Relaxed surfaces of Mn2FeTaO6 (R3)

Miller indices refer to the conventional cell with roughly a = 5.3 Å, c = 14.1 Å. A slab's termination, or an adsorbate's site, needn't be the most stable one. Unless it was free, the lattice is the bulk crystal's, which may come from another functional.

A (0001) slab (8 Fe, 16 Mn, 48 O and 8 Ta atoms, net moment 0.7 μB), relaxed in r2SCAN with the first 40 atoms held:
80
Lattice="5.2282 0 0 0 9.0555 0 0 0 32.8297" pbc="T T F"
Mn 2.614 1.509 12.119
Mn 0 6.037 12.119
O 0.661 1.55 12.88
O 3.626 3.18 12.88
O 0.941 4.325 12.88
O 3.275 6.078 12.88
O 1.012 7.708 12.88
O 3.555 8.853 12.88
Ta 0 0 13.792
Ta 2.614 4.528 13.792
Mn 0 3.019 14.488
Mn 2.614 7.546 14.488
O 1.565 0.126 15.184
O 4.337 1.292 15.184
O 1.941 3.11 15.184
O 4.179 4.653 15.184
O 1.723 5.82 15.184
O 4.555 7.638 15.184
Fe 2.614 1.509 16.042
Fe 0 6.037 16.042
Mn 0 0 16.787
Mn 2.614 4.528 16.787
O 3.275 0.041 17.549
O 1.012 1.671 17.549
O 3.555 2.816 17.549
O 0.661 4.569 17.549
O 3.626 6.198 17.549
O 0.941 7.344 17.549
Ta 0 3.019 18.46
Ta 2.614 7.546 18.46
Mn 2.614 1.509 19.157
Mn 0 6.037 19.157
O 4.555 1.601 19.852
O 1.565 3.144 19.852
O 4.337 4.311 19.852
O 1.941 6.129 19.852
O 4.179 7.672 19.852
O 1.723 8.838 19.852
Fe 0 0 20.711
Fe 2.614 4.528 20.711
Mn 0.015 3.035 7.897
Mn 2.611 7.557 7.989
O 0.976 1.381 8.212
O 3.334 3.026 8.235
O 0.962 4.693 8.234
O 3.569 5.891 8.247
O 3.595 0.152 8.269
O 0.691 7.577 8.279
Ta 2.617 1.529 9.142
Ta 5.225 6.038 9.159
Mn 0 0.013 9.578
Mn 2.619 4.536 9.584
O 1.876 0.096 10.515
O 4.226 1.584 10.52
O 1.754 2.849 10.519
O 4.521 4.604 10.519
O 1.589 6.138 10.526
O 4.334 7.365 10.527
Fe 0.008 3.017 11.383
Fe 2.606 7.553 11.385
Mn 0.015 3.059 21.449
Mn 2.576 7.504 21.487
O 0.981 1.326 22.132
O 3.285 2.984 22.167
O 3.64 0.102 22.295
O 1.006 4.713 22.319
O 3.516 5.792 22.298
O 0.61 7.617 22.356
Ta 2.573 1.53 23.213
Ta 5.173 6.024 23.436
Mn 2.576 4.552 23.619
Mn 5.151 9.021 23.572
O 1.614 0.174 24.438
O 4.225 1.36 24.446
O 1.859 2.926 24.456
O 4.321 4.559 24.495
O 4.307 7.387 24.541
O 1.51 6.026 24.607
Fe 0.002 2.931 24.773
Fe 2.479 7.606 24.856

A (10-14) slab (8 Fe, 16 Mn, 48 O and 8 Ta atoms), relaxed in r2SCAN with the first 32 atoms held:
80
Lattice="5.2282 0 0 0 15.2633 0 0 0 25.9334" pbc="T T F"
O 1.941 3.237 11.164
O 3.275 7.111 11.171
O 1.941 10.868 11.164
O 3.275 14.743 11.171
Ta 2.614 1.264 11.398
Ta 2.614 8.895 11.398
Fe 2.614 5.028 11.464
Fe 2.614 12.66 11.464
Mn 0 2.884 11.77
Mn 0 6.678 11.798
Mn 0 10.515 11.77
Mn 0 14.309 11.798
O 0.941 0.866 12.243
O 0.941 8.498 12.243
O 4.337 4.675 12.276
O 4.337 12.306 12.276
O 3.626 1.772 12.944
O 3.626 9.404 12.944
O 1.565 5.597 12.99
O 1.565 13.229 12.99
O 0.661 3.061 13.94
O 4.555 6.818 13.934
O 0.661 10.693 13.94
O 4.555 14.45 13.934
Fe 0 0.978 14.234
Ta 0 4.845 14.168
Fe 0 8.61 14.234
Ta 0 12.477 14.168
Mn 2.614 6.465 14.54
Mn 2.614 14.097 14.54
Mn 2.614 2.628 14.568
Mn 2.614 10.259 14.568
O 1.398 6.055 7.443
O 1.398 13.686 7.443
O 0.615 3.454 8.415
O 0.615 11.086 8.415
O 4.609 7.384 8.515
O 4.609 15.016 8.515
Ta 0.202 5.353 8.63
Ta 0.202 12.984 8.63
Mn 2.718 6.924 8.722
Mn 2.718 14.555 8.722
Fe 0.071 1.454 8.876
Fe 0.071 9.085 8.876
Mn 2.562 3.188 9.104
O 3.524 4.952 9.055
Mn 2.562 10.82 9.104
O 3.524 12.584 9.055
O 1.875 1.111 9.417
O 1.875 8.742 9.417
O 4.143 2.122 10.23
O 1.045 5.74 10.249
O 4.143 9.754 10.23
O 1.045 13.372 10.249
O 3.514 4.456 14.93
O 3.514 12.087 14.93
O 1.74 0.634 15.008
O 1.74 8.266 15.008
O 4.119 1.573 15.72
O 0.999 5.363 15.715
O 4.119 9.205 15.72
O 0.999 12.994 15.715
O 1.675 2.736 16.791
O 3.232 6.61 16.83
O 1.675 10.368 16.792
O 3.232 14.242 16.831
Fe 2.773 4.373 16.861
Fe 2.773 12.005 16.861
Ta 2.554 0.79 16.965
Ta 2.554 8.421 16.965
Mn 5.162 6.099 17.325
Mn 5.162 13.73 17.325
Mn 5.148 2.298 17.49
Mn 5.148 9.929 17.49
O 4.496 4.11 17.647
O 4.497 11.741 17.647
O 0.825 0.382 17.678
O 0.825 8.014 17.678
O 3.645 1.507 18.292
O 3.645 9.139 18.292

A (10-17) slab (12 Fe, 24 Mn, 72 O and 12 Ta atoms, net moment 0.9 μB), relaxed in r2SCAN with the first 54 atoms held:
120
Lattice="5.2282 0 0 0 23.1007 0 0 0 28.5835" pbc="T T F"
O 1.941 5.652 11.734
O 4.555 17.203 11.734
O 1.012 0.516 11.983
O 3.626 12.066 11.983
Ta 2.614 3.793 12.434
Mn 0 5.455 12.407
Ta 0 15.343 12.434
Mn 2.614 17.005 12.407
O 4.337 7.315 12.469
O 1.723 18.866 12.469
O 3.275 2.006 12.641
O 0.661 13.557 12.641
O 1.565 8.382 12.94
O 4.179 19.933 12.94
Fe 2.614 0.055 13.426
Mn 0 1.736 13.354
O 0.941 3.61 13.35
Fe 0 11.605 13.426
Mn 2.614 13.287 13.354
O 3.555 15.16 13.35
O 4.555 9.794 13.564
O 1.941 21.344 13.564
O 3.626 4.657 13.813
O 1.012 16.208 13.813
Mn 2.614 9.596 14.237
Mn 0 21.147 14.237
Ta 0 7.934 14.264
O 1.723 11.457 14.299
Ta 2.614 19.485 14.264
O 4.337 23.007 14.299
O 0.661 6.148 14.472
O 3.275 17.698 14.472
O 1.565 0.973 14.771
O 4.179 12.524 14.771
Mn 2.614 5.878 15.185
O 3.555 7.751 15.18
Mn 0 17.428 15.185
O 0.941 19.302 15.18
Fe 0 4.196 15.256
Fe 2.614 15.746 15.256
O 4.555 2.385 15.394
O 1.941 13.935 15.394
O 1.012 8.799 15.643
O 3.626 20.349 15.643
Ta 0 0.525 16.094
Mn 2.614 2.187 16.067
O 1.723 4.048 16.129
Ta 2.614 12.076 16.094
Mn 0 13.738 16.067
O 4.337 15.598 16.129
O 3.275 10.289 16.302
O 0.661 21.839 16.302
O 4.179 5.115 16.601
O 1.565 16.665 16.601
O 3.925 18.692 7.478
O 1.803 20.164 8.027
Mn 5.125 19.975 8.419
Fe 2.501 21.814 8.498
Ta 2.664 18.479 8.792
O 4.351 21.859 8.823
O 3.045 16.537 8.997
O 1.512 0.08 9.339
O 3.984 11.565 9.258
O 0.786 18.229 9.479
Mn 5.013 16.57 9.734
O 1.924 13.105 9.935
Fe 2.619 14.85 9.938
O 4.254 1.374 9.962
O 3.526 19.304 10.227
Fe 5.196 2.955 10.356
Mn 0.037 12.747 10.357
Ta 5.187 22.673 10.392
Ta 2.76 11.223 10.563
O 4.428 14.675 10.566
O 1.817 2.887 10.681
Mn 2.552 1.134 10.817
O 3.16 9.306 10.83
O 0.587 20.919 10.903
O 1.54 15.803 11.147
O 4.204 4.259 11.193
O 0.864 10.926 11.179
Mn 2.565 20.702 11.519
O 3.465 22.599 11.474
Mn 5.091 9.244 11.573
Fe 5.226 19.055 11.576
Fe 2.611 7.426 11.719
O 3.578 0.133 16.93
O 0.904 11.895 16.945
Mn 5.201 9.979 17.01
Fe 0.184 19.768 16.97
Mn 2.583 21.492 17.005
Fe 2.612 8.387 17.108
O 1.878 6.632 17.268
O 4.348 18.121 17.311
O 0.977 1.44 17.424
O 3.609 13.032 17.403
O 1.885 19.653 17.825
Ta 2.661 4.715 17.947
Ta 5.22 16.296 17.957
O 4.294 8.287 18.074
Mn 2.578 17.873 18.11
O 3.337 2.989 18.18
Mn 0.048 6.363 18.238
Mn 0.054 2.874 18.345
O 0.626 14.478 18.3
O 1.522 9.465 18.404
O 0.959 4.554 18.792
Fe 0.296 12.477 18.794
Mn 2.644 14.221 18.809
O 3.492 16.102 18.774
O 4.413 10.958 19.132
O 1.076 17.289 19.089
O 3.568 5.728 19.281
O 2.007 12.457 19.657
Ta 0.129 9.158 19.856
Mn 2.751 7.345 20.035
Mn 2.707 10.732 20
O 0.763 7.397 20.106
O 3.582 9.079 20.646
O 1.186 10.195 20.967

A (01-15) slab (10 Fe, 20 Mn, 60 O and 10 Ta atoms), relaxed in r2SCAN with the first 40 atoms held:
100
Lattice="5.2282 0 0 0 17.7474 0 0 0 27.0271" pbc="T T F"
O 3.275 5.444 11.292
O 0.661 14.318 11.292
O 4.179 0.421 11.619
Fe 0 2.049 11.621
O 1.565 9.295 11.619
Fe 2.614 10.923 11.621
Mn 2.614 7.539 11.887
Mn 0 16.412 11.887
O 0.941 3.953 12.214
O 3.555 12.827 12.214
O 4.555 7.982 12.431
O 1.941 16.856 12.431
O 3.626 2.979 12.817
O 1.012 11.853 12.817
Ta 2.614 4.605 12.883
Ta 0 13.479 12.883
Mn 2.614 1.158 13.048
Mn 0 10.032 13.048
O 1.723 6.436 13.387
O 4.337 15.31 13.387
O 0.661 1.594 13.674
O 3.275 10.467 13.674
O 4.179 5.444 14.001
Fe 0 7.073 14.003
O 1.565 14.318 14.001
Fe 2.614 15.946 14.003
Mn 0 3.688 14.269
Mn 2.614 12.562 14.269
O 3.555 0.103 14.597
O 0.941 8.977 14.597
O 1.941 4.132 14.813
O 4.555 13.006 14.813
O 3.626 8.003 15.199
O 1.012 16.876 15.199
Ta 0 0.755 15.265
Ta 2.614 9.628 15.265
Mn 2.614 6.181 15.431
Mn 0 15.055 15.431
O 4.337 2.586 15.769
O 1.723 11.46 15.769
O 4.24 3.356 6.928
O 1.626 12.23 6.928
Mn 3.014 2.097 7.727
Mn 0.399 10.971 7.726
O 1.135 1.949 7.874
O 3.749 10.822 7.874
Ta 0.206 3.706 8.288
O 1.859 4.669 8.345
Ta 2.82 12.58 8.288
O 4.473 13.542 8.345
O 3.431 0.4 8.841
O 0.817 9.274 8.841
Mn 0.188 0.697 9.03
O 4.549 5.278 8.979
Mn 2.802 9.571 9.03
O 1.935 14.152 8.979
Fe 2.796 5.944 9.34
Fe 0.181 14.818 9.34
O 3.617 7.806 9.675
O 1.003 16.679 9.675
O 4.834 2.794 9.888
O 2.22 11.668 9.888
Ta 0.044 8.549 10.419
Ta 2.658 17.422 10.42
O 1.115 6.894 10.452
O 3.729 15.768 10.452
Mn 0.038 5.241 10.895
Mn 2.652 14.114 10.895
O 1.661 1.271 10.969
O 4.275 10.145 10.969
O 0.683 6.723 16.131
O 3.297 15.597 16.131
O 1.586 1.498 16.401
Fe 2.602 3.16 16.409
O 4.201 10.371 16.401
Fe 5.216 12.034 16.409
Mn 0.024 8.632 16.549
Mn 2.638 17.506 16.549
O 3.619 5.195 16.858
O 1.005 14.068 16.858
O 4.54 0.389 17.234
O 1.926 9.263 17.234
O 0.98 4.124 17.714
O 3.593 12.998 17.714
Mn 5.052 2.412 17.79
Mn 2.438 11.286 17.79
Ta 5.142 5.861 17.904
Ta 2.528 14.735 17.904
O 4.467 7.744 18.128
O 1.852 16.617 18.128
O 3.232 2.955 18.309
Fe 2.604 7.861 18.311
O 0.617 11.828 18.309
Fe 5.218 16.734 18.311
Mn 2.584 4.638 18.729
Mn 5.198 13.512 18.729
O 1.642 6.33 18.856
O 4.256 15.204 18.856
O 4.177 5.294 19.413
O 1.563 14.167 19.413
